Relaxed structures from a DFT study of an N dangling bond (backed by two Si) near the interface of SiO2 on Si3N4

They can include metastable forms and reference structures, such as a clean host or a free molecule. Learned potentials proposed many of the starting structures, and made any amorphous part.

A periodic cell (H10N81O75Si97, charge -1), relaxed in r2SCAN:
263
Lattice="11.3 0 0 0 11.3 0 0.0291 0.0511 25.4063" pbc="T T T"
O 6.288 10.137 0.128
Si 6.867 8.624 0.244
N 1.789 6.471 0.335
Si 3.213 9.729 0.308
O 10.508 10.59 0.308
O 8.999 5.91 0.36
N 10.713 7.864 0.419
Si 9.634 2.266 0.677
O 4.994 5.92 0.783
N 4.183 8.362 0.81
O 11.097 2.952 0.909
N 1.67 9.269 0.865
Si 1.156 2.014 1.049
Si 6.129 4.797 1.087
N 3.77 11.147 1.08
N 8.317 3.124 1.273
Si 3.479 3.83 1.321
Si 5.506 10.92 1.275
Si 10.006 6.617 1.417
N 6.262 1.047 1.586
O 2.559 2.536 1.658
N 5.085 3.515 1.715
N 9.256 0.876 1.794
N 6.628 7.965 1.827
Si 10.611 11.137 1.876
N 11.204 5.509 1.997
Si 1.522 6.132 1.96
Si 7.769 1.618 2.054
N 0.674 0.884 2.206
N 2.714 4.964 2.329
N 7.11 5.286 2.428
Si 5.031 8.419 2.374
Si 1.3 9.197 2.569
Si 5.533 2.161 2.725
Si 8.038 3.889 2.82
N 10.976 9.774 2.838
N 5.203 10.06 2.791
N 9.15 7.115 2.899
Si 3.754 11.028 2.883
Si 7.396 6.921 2.958
H 10.262 9.061 2.955
N 1.481 7.547 3.065
N 7.076 2.552 3.368
Si 10.971 4.617 3.46
H 3.62 6.894 3.47
N 2.379 10.186 3.505
N 4.303 1.269 3.624
N 0.879 3.428 3.733
N 9.494 3.857 3.735
N 4.402 7.492 3.687
Si 0.698 1.699 3.828
Si 2.381 4.244 3.848
H 9.715 1.914 4.145
N 10.45 1.277 4.425
Si 9.653 6.706 4.545
N 11.168 6.007 4.632
N 6.824 7.387 4.583
N 2.419 5.672 4.728
Si 1.343 6.922 4.718
N 1.956 1.146 4.896
N 3.434 3.526 4.988
Si 3.529 1.863 5.103
N 8.439 5.548 5.109
Si 1.882 10.721 5.094
Si 5.242 7.211 5.16
Si 8.981 3.972 5.487
N 0.312 10.419 5.661
Si 10.249 0.334 5.777
N 8.09 2.686 5.946
Si 7.787 6.831 5.924
N 9.264 7.777 5.853
Si 3.313 4.987 5.957
N 4.866 5.672 6.021
N 1.851 7.701 6.209
N 3.064 10.147 6.236
N 8.91 10.677 6.277
H 10.859 5.037 6.374
H 5.546 10.678 6.396
N 10.18 4.341 6.649
N 5.061 8.281 6.556
N 4.162 1.535 6.688
Si 3.351 8.528 6.794
Si 9.285 9.084 6.896
Si 4.284 11.135 6.962
N 10.728 0.858 7.309
N 2.283 5.166 7.372
Si 5.796 5.258 7.431
N 6.999 6.554 7.401
Si 0.347 10.648 7.365
Si 7.493 2.499 7.453
N 6.06 3.546 7.657
Si 1.827 6.789 7.735
Si 7.973 10.908 7.747
N 7.694 9.163 7.761
N 6.788 0.866 7.923
Si 6.33 8.136 7.852
N 10.759 9.291 7.951
Si 4.689 2.553 8.087
N 1.619 0.208 8.154
Si 10.234 3.807 8.228
N 0.58 3.159 8.278
N 3.161 7.691 8.325
Si 0.515 1.498 8.412
N 8.922 2.731 8.543
Si 1.955 4.056 8.628
N 4.218 10.841 8.694
N 4.899 5.545 8.849
N 3.269 3.086 8.887
N 0.585 6.951 8.943
Si 5.673 0.375 9.23
N 8.876 11.179 9.195
Si 0.238 8.607 9.296
Si 4.293 7.015 9.438
Si 2.597 10.966 9.428
N 5.612 8.148 9.469
Si 9.389 1.488 9.602
N 10.21 4.878 9.588
H 5.273 4.982 9.606
N 5.097 1.855 9.721
N 1.696 9.544 9.875
N 11.079 1.272 9.984
H 9.411 4.736 10.189
N 1.706 4.829 10.168
Si 0.24 5.737 10.199
N 6.462 10.651 10.313
Si 3.569 2.292 10.415
N 2.415 0.986 10.68
Si 8.052 11.179 10.678
Si 5.859 9.143 10.841
N 10.899 8.684 10.892
N 8.426 1.577 11.011
N 3.858 6.497 11.038
H 8.784 7.05 11.056
Si 0.652 0.861 11.371
Si 2.923 5.021 11.35
Si 1.168 9.213 11.467
N 3.671 3.476 11.718
N 11.162 6.248 11.845
Si 9.971 7.539 11.768
O 7.023 8.736 11.944
N 4.456 9.185 11.919
N 8.703 10.743 12.241
Si 3.756 7.644 12.316
N 0.94 10.674 12.288
N 2.029 8.014 12.414
Si 9.08 1.157 12.506
N 10.779 1.591 12.611
O 2.231 5.413 12.787
O 5.621 4.746 12.929
Si 1.145 6.609 12.936
Si 7.426 9.939 13.003
N 6.081 11.07 13.051
Si 4.538 3.543 13.248
N 9.625 8.165 13.33
Si 4.6 10.253 13.319
H 10.179 8.997 13.509
O 3.254 11.138 13.546
O 5.424 2.256 13.611
O 8.055 1.616 13.713
N 4.659 7.056 13.756
Si 1.69 10.747 13.809
Si 6.016 5.97 13.91
O 7.468 6.755 13.905
Si 6.511 1.146 13.976
Si 0.121 1.89 14.137
O 1.224 3.065 14.17
O 0.832 6.869 14.523
Si 8.423 7.952 14.525
O 0.901 0.559 14.647
O 3.618 3.755 14.623
O 1.514 9.424 14.695
N 7.568 9.446 14.657
N 4.84 9.551 14.907
O 10.287 2.233 15.22
Si 4.516 7.92 15.245
O 6.2 5.166 15.322
Si 2.261 3.288 15.408
O 6.382 0.532 15.493
Si 1.528 8.011 15.46
Si 6.282 10.189 15.637
O 3.049 7.62 15.838
O 9.124 7.775 15.972
O 2.441 1.87 16.238
O 5.633 7.406 16.336
O 1.523 4.35 16.448
Si 6.334 5.976 16.711
Si 10.256 2.006 16.811
O 10.498 5.778 16.82
O 0.816 8.225 16.889
O 8.76 1.556 17.15
Si 9.309 6.789 17.235
O 0.093 0.964 17.269
O 7.828 6.103 17.336
O 6.164 9.95 17.251
Si 1.701 0.893 17.36
Si 0.218 4.666 17.405
O 1.975 10.569 17.474
O 10.594 3.363 17.592
O 5.475 5.136 17.75
Si 1.22 9.249 18.094
O 4.694 2.79 18.361
Si 7.983 1.787 18.539
O 7.287 3.252 18.586
Si 5.843 10.767 18.619
O 6.843 0.702 18.703
O 2.27 1.57 18.725
Si 5.809 3.91 18.733
O 9.682 7.501 18.659
O 11.095 9.707 18.727
O 4.386 0.159 18.756
O 0.614 5.132 18.889
Si 3.836 1.644 19.123
O 2.096 8.402 19.193
Si 9.988 8.843 19.541
O 9.065 1.488 19.694
O 8.566 9.571 19.767
O 6.04 9.84 19.94
O 5.741 4.613 20.18
O 3.839 6.559 20.2
Si 0.747 4.978 20.493
Si 2.512 7.472 20.479
O 3.937 2.116 20.663
O 1.851 3.812 20.7
O 1.322 6.443 20.938
Si 7.381 9.839 20.859
O 10.619 8.74 21.045
Si 4.841 5.612 21.082
Si 8.983 0.99 21.233
O 10.66 4.546 21.272
Si 3.136 3.244 21.503
O 7.678 11.326 21.488
O 10.253 0.059 21.592
O 2.894 8.457 21.717
O 8.966 2.411 22.013
O 3.992 4.544 21.965
O 5.797 6.54 21.967
O 7.282 8.707 22.012
Si 10.848 9.954 22.133
O 1.127 10.261 22.356
Si 10.047 3.552 22.451
O 2.658 2.452 22.799
Si 6.814 7.399 22.881
O 11.29 2.674 22.972
Si 2.193 9.202 22.963
O 8.095 6.48 23.27
O 10.128 9.46 23.485
Si 1.406 2.929 23.675
O 9.335 4.331 23.682
O 1.447 4.613 23.726
O 1.271 8.143 23.78
O 3.671 6.544 23.994
O 3.225 9.824 24.056
Si 8.33 5.359 24.44
N 6.107 7.782 24.389
Si 2.531 5.502 24.572
H 9.543 1.836 24.707
O 1.505 1.862 24.891
O 6.911 4.77 25.006
Si 4.698 7.163 25.132
Si 9.958 9.27 25.083
O 3.342 4.233 25.174
O 8.435 8.891 25.331
Si 1.068 7.99 25.377

A periodic cell (H10N81O75Si97, charge +1), relaxed in r2SCAN:
263
Lattice="11.3 0 0 0 11.3 0 0.0291 0.0511 25.4063" pbc="T T T"
O 6.331 10.185 0.148
Si 6.878 8.654 0.231
N 1.834 6.504 0.336
Si 3.221 9.769 0.3
O 10.509 10.594 0.311
O 9.029 5.883 0.377
N 10.733 7.879 0.422
Si 9.648 2.232 0.633
O 4.971 5.975 0.789
N 4.203 8.409 0.805
O 11.076 2.96 0.928
N 1.685 9.295 0.877
Si 1.153 2.036 1.048
Si 6.093 4.848 1.051
N 3.789 11.181 1.091
N 8.286 3.065 1.173
Si 3.484 3.838 1.318
Si 5.52 10.939 1.289
Si 10.039 6.626 1.4
N 6.275 1.061 1.661
O 2.554 2.555 1.674
N 5.098 3.541 1.726
N 9.284 0.881 1.839
N 6.647 8.002 1.829
Si 10.638 11.124 1.863
N 11.252 5.54 1.985
Si 1.57 6.164 1.954
Si 7.792 1.607 2.062
N 0.673 0.903 2.218
N 2.736 4.975 2.337
N 7.12 5.319 2.373
Si 5.043 8.442 2.366
Si 8.043 3.92 2.626
Si 1.324 9.21 2.574
Si 5.55 2.204 2.753
N 5.215 10.078 2.807
Si 7.419 6.95 2.928
N 9.176 7.089 2.923
H 10.287 9.06 2.933
N 10.994 9.786 2.86
Si 3.772 11.049 2.885
N 1.499 7.562 3.08
N 7.14 2.621 3.403
Si 11.023 4.66 3.427
H 3.664 6.888 3.469
N 2.397 10.209 3.511
N 4.322 1.298 3.643
N 9.492 3.92 3.561
N 4.436 7.5 3.686
Si 0.716 1.711 3.821
N 0.885 3.445 3.752
H 9.692 1.549 3.882
Si 2.403 4.258 3.851
N 10.468 1.327 4.488
Si 9.711 6.737 4.567
N 6.866 7.314 4.585
N 2.455 5.689 4.727
N 11.194 5.981 4.663
Si 1.369 6.927 4.724
N 1.954 1.158 4.913
N 3.442 3.534 5.004
Si 3.531 1.872 5.108
Si 8.875 3.975 5.138
Si 1.908 10.725 5.097
Si 5.27 7.206 5.156
N 8.562 5.555 5.273
N 0.345 10.396 5.679
Si 10.291 0.264 5.767
N 9.285 7.806 5.857
Si 3.326 4.999 5.963
N 4.889 5.67 6.028
Si 7.816 6.862 5.956
H 10.537 2.704 6.245
N 8.441 2.773 6.215
N 1.871 7.718 6.203
N 3.086 10.155 6.243
N 8.921 10.679 6.292
H 5.575 10.682 6.436
N 9.848 3.42 6.495
N 5.096 8.285 6.545
N 4.181 1.533 6.683
Si 3.38 8.529 6.787
Si 9.306 9.091 6.923
Si 4.298 11.135 6.975
N 10.741 0.864 7.293
N 2.289 5.183 7.368
Si 5.814 5.274 7.435
N 7.023 6.563 7.422
Si 0.38 10.648 7.383
N 6.087 3.528 7.592
Si 7.483 2.489 7.666
Si 1.842 6.814 7.727
N 7.717 9.166 7.786
Si 8.01 10.904 7.795
N 6.819 0.872 7.941
Si 6.339 8.146 7.875
N 10.768 9.313 7.966
Si 4.659 2.551 8.069
N 1.629 0.234 8.167
N 0.526 3.193 8.175
Si 10.185 3.732 8.266
N 3.194 7.688 8.309
Si 0.512 1.506 8.419
Si 1.932 4.072 8.603
N 8.863 2.739 8.713
N 4.222 10.855 8.705
N 3.225 3.069 8.857
N 4.922 5.519 8.855
N 0.62 6.997 8.938
N 8.893 11.186 9.248
Si 5.665 0.38 9.257
Si 0.254 8.637 9.314
N 10.18 4.99 9.392
Si 4.301 6.999 9.442
N 5.616 8.138 9.476
Si 2.603 10.978 9.452
H 5.288 4.967 9.624
Si 9.395 1.473 9.726
N 5.097 1.886 9.692
H 9.274 5.149 9.816
N 1.703 9.562 9.879
N 11.103 1.335 10.003
N 1.65 4.798 10.146
Si 0.234 5.778 10.149
N 6.46 10.646 10.315
Si 3.559 2.303 10.415
N 2.422 0.994 10.686
Si 8.045 11.152 10.738
N 10.899 8.707 10.894
Si 5.844 9.135 10.861
N 3.823 6.477 11.018
H 8.774 7.097 10.993
N 8.415 1.546 11.094
Si 2.884 5.006 11.343
Si 0.66 0.868 11.412
Si 1.175 9.216 11.481
N 3.655 3.478 11.702
N 11.125 6.248 11.785
Si 9.947 7.56 11.751
O 7.016 8.725 11.941
N 4.436 9.17 11.913
Si 3.742 7.621 12.314
N 0.954 10.678 12.294
N 8.7 10.704 12.284
N 2.01 7.989 12.392
Si 9.077 1.114 12.588
N 10.776 1.57 12.638
O 2.174 5.389 12.761
O 5.616 4.724 12.908
Si 1.104 6.597 12.916
Si 7.409 9.905 13.039
N 6.071 11.043 13.053
Si 4.535 3.53 13.25
N 9.601 8.144 13.32
Si 4.586 10.233 13.332
H 10.171 8.96 13.526
O 3.25 11.135 13.547
O 5.418 2.231 13.584
N 4.646 7.027 13.733
O 8.044 1.567 13.776
Si 1.693 10.738 13.833
Si 6.009 5.943 13.902
O 7.457 6.731 13.885
Si 6.485 1.115 14.001
Si 0.128 1.881 14.167
O 1.243 3.039 14.162
O 0.787 6.862 14.495
Si 8.408 7.916 14.533
O 3.617 3.746 14.613
O 0.888 0.535 14.668
O 1.521 9.392 14.674
N 7.54 9.405 14.679
N 4.813 9.514 14.904
O 10.294 2.244 15.234
Si 4.493 7.88 15.235
O 6.189 5.139 15.31
Si 2.265 3.276 15.417
O 6.33 0.493 15.506
Si 1.507 7.982 15.452
Si 6.246 10.148 15.662
O 3.024 7.558 15.806
O 9.133 7.744 15.961
O 2.438 1.858 16.242
O 5.621 7.376 16.313
O 1.519 4.342 16.441
Si 6.325 5.949 16.703
Si 10.254 2.003 16.829
O 10.498 5.762 16.83
O 0.811 8.214 16.881
O 8.752 1.557 17.141
Si 9.303 6.768 17.239
O 0.087 0.951 17.27
O 7.819 6.087 17.323
O 6.119 9.912 17.268
Si 1.695 0.883 17.37
Si 0.223 4.656 17.416
O 1.973 10.559 17.464
O 10.605 3.351 17.617
O 5.459 5.119 17.742
Si 1.218 9.241 18.088
O 4.675 2.783 18.369
Si 7.966 1.777 18.528
O 7.268 3.239 18.581
Si 5.822 10.753 18.631
O 6.838 0.677 18.679
O 2.256 1.562 18.735
Si 5.794 3.9 18.734
O 9.667 7.495 18.657
O 11.092 9.697 18.716
O 4.371 0.151 18.776
O 0.631 5.134 18.893
Si 3.822 1.637 19.136
O 2.099 8.398 19.188
Si 9.981 8.84 19.532
O 9.051 1.49 19.684
O 8.565 9.576 19.763
O 6.032 9.835 19.955
O 5.738 4.613 20.178
O 3.854 6.574 20.214
Si 0.754 4.989 20.498
Si 2.52 7.48 20.478
O 3.929 2.113 20.676
O 1.846 3.816 20.727
O 1.333 6.451 20.948
Si 7.382 9.847 20.854
O 10.617 8.747 21.038
Si 4.851 5.615 21.085
Si 8.975 0.997 21.221
O 10.662 4.564 21.281
Si 3.143 3.251 21.51
O 7.675 11.332 21.488
O 10.249 0.074 21.59
O 2.899 8.475 21.715
O 8.966 2.418 22.008
O 3.996 4.553 21.976
O 5.82 6.526 21.984
O 7.295 8.719 22.015
Si 10.848 9.968 22.111
Si 10.043 3.561 22.439
O 1.124 10.282 22.353
O 2.669 2.469 22.82
Si 6.828 7.414 22.871
Si 2.198 9.23 22.948
O 11.282 2.69 22.988
O 8.119 6.517 23.296
O 10.136 9.472 23.478
Si 1.404 2.944 23.669
O 9.323 4.321 23.689
O 1.448 4.627 23.757
O 1.284 8.171 23.784
O 3.683 6.567 23.98
O 3.223 9.858 24.057
Si 8.342 5.374 24.432
N 6.115 7.816 24.385
Si 2.553 5.518 24.562
H 9.602 1.738 24.69
O 1.497 1.882 24.9
O 6.905 4.813 25.004
Si 4.697 7.209 25.11
Si 9.969 9.272 25.062
O 3.374 4.256 25.178
O 8.455 8.888 25.349
Si 1.092 8.013 25.373

A periodic cell (H10N81O75Si97, charge +1), relaxed in r2SCAN:
263
Lattice="11.3 0 0 0 11.3 0 0.0291 0.0511 25.4063" pbc="T T T"
Si 6.881 8.636 0.242
O 6.319 10.161 0.159
N 1.813 6.474 0.338
Si 3.222 9.739 0.305
O 10.518 10.59 0.318
O 9.001 5.895 0.379
N 10.73 7.867 0.428
Si 9.623 2.239 0.676
O 5.002 5.938 0.802
N 4.197 8.374 0.815
O 11.071 2.941 0.937
N 1.683 9.271 0.875
Si 1.151 2.021 1.052
Si 6.123 4.803 1.08
N 3.787 11.152 1.1
N 8.285 3.077 1.284
Si 3.487 3.825 1.326
Si 5.518 10.917 1.304
Si 10.025 6.615 1.401
N 6.276 1.038 1.674
O 2.554 2.543 1.676
N 5.097 3.514 1.745
N 9.271 0.859 1.836
N 6.641 7.979 1.839
Si 10.633 11.119 1.878
N 11.223 5.513 1.997
Si 1.547 6.135 1.955
Si 7.79 1.581 2.107
N 0.679 0.886 2.22
N 2.733 4.965 2.341
N 7.115 5.286 2.43
Si 5.034 8.415 2.371
Si 1.312 9.19 2.568
Si 5.527 2.169 2.766
Si 8.044 3.898 2.774
N 5.202 10.05 2.819
Si 7.409 6.924 2.935
N 9.161 7.09 2.916
H 10.275 9.05 2.937
N 10.989 9.767 2.857
Si 3.757 11.021 2.893
N 1.493 7.543 3.073
N 7.104 2.571 3.448
Si 10.993 4.622 3.442
H 3.665 6.844 3.453
N 2.381 10.185 3.514
N 4.305 1.268 3.651
N 0.884 3.431 3.744
N 9.494 3.867 3.701
N 4.425 7.466 3.687
Si 0.706 1.7 3.826
Si 2.392 4.243 3.85
H 9.687 1.771 4.029
N 10.463 1.296 4.457
Si 9.678 6.718 4.548
N 11.178 5.995 4.647
N 6.853 7.301 4.604
N 2.429 5.669 4.738
Si 1.357 6.922 4.715
N 1.947 1.142 4.913
N 3.432 3.519 5.005
Si 3.517 1.855 5.114
Si 1.884 10.714 5.093
N 8.496 5.521 5.208
Si 5.248 7.166 5.157
Si 9.002 3.907 5.396
N 0.317 10.407 5.674
Si 10.266 0.308 5.776
N 9.275 7.768 5.865
N 8.115 2.61 5.958
Si 3.302 4.975 5.969
N 4.864 5.654 6.04
Si 7.81 6.825 5.97
N 1.848 7.7 6.212
N 3.071 10.134 6.231
H 10.829 4.984 6.288
N 8.913 10.668 6.269
H 5.543 10.64 6.415
N 10.212 4.225 6.578
N 5.066 8.242 6.555
N 4.166 1.517 6.691
Si 3.345 8.52 6.787
Si 9.3 9.081 6.903
Si 4.278 11.117 6.97
N 10.728 0.852 7.313
N 2.274 5.169 7.379
Si 5.79 5.254 7.45
N 7.007 6.535 7.43
Si 0.357 10.635 7.376
Si 7.427 2.452 7.472
N 6.047 3.524 7.621
Si 1.817 6.793 7.74
N 7.695 9.145 7.746
Si 7.964 10.883 7.733
N 6.779 0.846 7.912
Si 6.336 8.12 7.881
N 10.758 9.287 7.956
N 1.636 0.207 8.137
Si 4.653 2.535 8.085
Si 10.237 3.797 8.208
N 0.567 3.171 8.259
N 3.171 7.683 8.32
Si 0.54 1.492 8.395
N 8.917 2.696 8.457
Si 1.952 4.071 8.64
N 4.212 10.829 8.698
N 3.245 3.077 8.881
N 4.896 5.527 8.862
N 0.58 6.952 8.944
Si 5.654 0.363 9.239
N 8.873 11.159 9.172
Si 0.236 8.609 9.309
Si 2.594 10.965 9.437
N 10.197 4.863 9.544
Si 4.295 7.005 9.457
N 5.615 8.137 9.478
Si 9.419 1.445 9.562
H 5.252 4.963 9.627
N 5.089 1.857 9.703
N 1.693 9.543 9.866
N 11.099 1.274 9.956
H 9.296 4.989 9.987
N 1.681 4.816 10.173
Si 0.228 5.738 10.205
N 6.467 10.643 10.29
Si 3.563 2.297 10.428
N 2.412 0.991 10.669
Si 8.047 11.184 10.672
N 10.894 8.694 10.892
Si 5.861 9.142 10.858
N 8.443 1.589 10.951
N 3.839 6.494 11.039
H 8.783 7.065 11.028
Si 0.651 0.87 11.381
Si 2.905 5.019 11.364
Si 1.168 9.216 11.472
N 3.663 3.482 11.712
N 11.144 6.255 11.832
Si 9.956 7.554 11.77
O 7.044 8.753 11.932
N 4.456 9.185 11.911
N 8.7 10.777 12.224
Si 3.753 7.646 12.326
N 0.942 10.684 12.275
N 2.02 8.011 12.398
Si 9.079 1.196 12.481
N 10.783 1.617 12.585
O 2.204 5.411 12.785
O 5.603 4.756 12.925
Si 1.129 6.616 12.941
Si 7.435 9.954 13.008
N 6.084 11.079 13.025
Si 4.528 3.553 13.261
N 9.605 8.18 13.32
Si 4.605 10.261 13.32
H 10.191 8.984 13.529
O 3.255 11.144 13.519
O 5.405 2.254 13.587
O 8.036 1.66 13.656
N 4.648 7.065 13.752
Si 1.694 10.758 13.807
Si 6.007 5.976 13.916
O 7.454 6.77 13.893
Si 6.505 1.159 13.957
Si 0.111 1.906 14.134
O 1.203 3.087 14.178
O 0.816 6.889 14.517
Si 8.41 7.957 14.53
O 0.897 0.573 14.621
O 3.602 3.763 14.616
O 1.514 9.429 14.674
N 7.57 9.461 14.653
N 4.845 9.562 14.899
O 10.253 2.206 15.196
Si 4.512 7.933 15.249
O 6.191 5.172 15.322
Si 2.248 3.299 15.419
O 6.393 0.545 15.469
Si 1.52 8.026 15.464
Si 6.284 10.205 15.643
O 3.042 7.632 15.829
O 9.127 7.782 15.963
O 2.431 1.875 16.229
O 5.636 7.416 16.325
O 1.524 4.367 16.453
Si 6.333 5.983 16.715
Si 10.239 2.005 16.798
O 10.507 5.801 16.821
O 0.808 8.247 16.886
O 8.748 1.553 17.152
Si 9.31 6.801 17.236
O 6.159 9.971 17.249
O 0.088 0.974 17.252
O 7.83 6.114 17.326
Si 1.694 0.905 17.364
Si 0.21 4.674 17.405
O 1.972 10.582 17.471
O 10.577 3.374 17.552
O 5.472 5.15 17.755
Si 1.218 9.266 18.099
O 4.688 2.802 18.36
Si 7.976 1.798 18.542
O 7.283 3.264 18.583
Si 5.834 10.78 18.627
O 6.836 0.713 18.714
O 2.263 1.588 18.723
Si 5.805 3.919 18.735
O 9.678 7.518 18.657
O 11.095 9.723 18.733
O 4.376 0.169 18.756
O 0.596 5.117 18.897
Si 3.83 1.656 19.122
O 2.095 8.41 19.192
Si 9.986 8.857 19.541
O 9.06 1.504 19.699
O 8.565 9.585 19.772
O 6.034 9.845 19.941
O 5.737 4.617 20.185
O 3.842 6.57 20.209
Si 0.741 4.984 20.5
Si 2.511 7.479 20.476
O 3.932 2.124 20.665
O 1.839 3.816 20.725
O 1.321 6.45 20.936
Si 7.376 9.85 20.857
O 10.618 8.752 21.047
Si 4.839 5.616 21.086
Si 8.972 0.999 21.234
O 10.656 4.558 21.293
Si 3.137 3.249 21.506
O 7.671 11.334 21.494
O 10.245 0.074 21.606
O 2.892 8.467 21.717
O 8.957 2.417 22.027
O 3.986 4.553 21.976
O 5.798 6.535 21.987
O 7.281 8.717 22.016
Si 10.845 9.968 22.127
O 1.122 10.276 22.372
Si 10.042 3.554 22.452
O 2.664 2.454 22.809
Si 6.819 7.408 22.873
O 11.279 2.675 22.993
Si 2.195 9.217 22.956
O 8.1 6.493 23.288
O 10.132 9.463 23.489
Si 1.404 2.927 23.668
O 9.335 4.322 23.705
O 1.454 4.609 23.755
O 1.283 8.151 23.785
O 3.688 6.546 24
O 3.228 9.835 24.063
Si 8.335 5.363 24.436
N 6.121 7.796 24.398
Si 2.553 5.498 24.568
H 9.528 1.795 24.716
O 1.5 1.873 24.903
O 6.92 4.768 25.023
Si 4.71 7.173 25.129
Si 9.971 9.27 25.076
O 3.377 4.239 25.186
Si 1.086 7.991 25.373
O 8.456 8.89 25.369
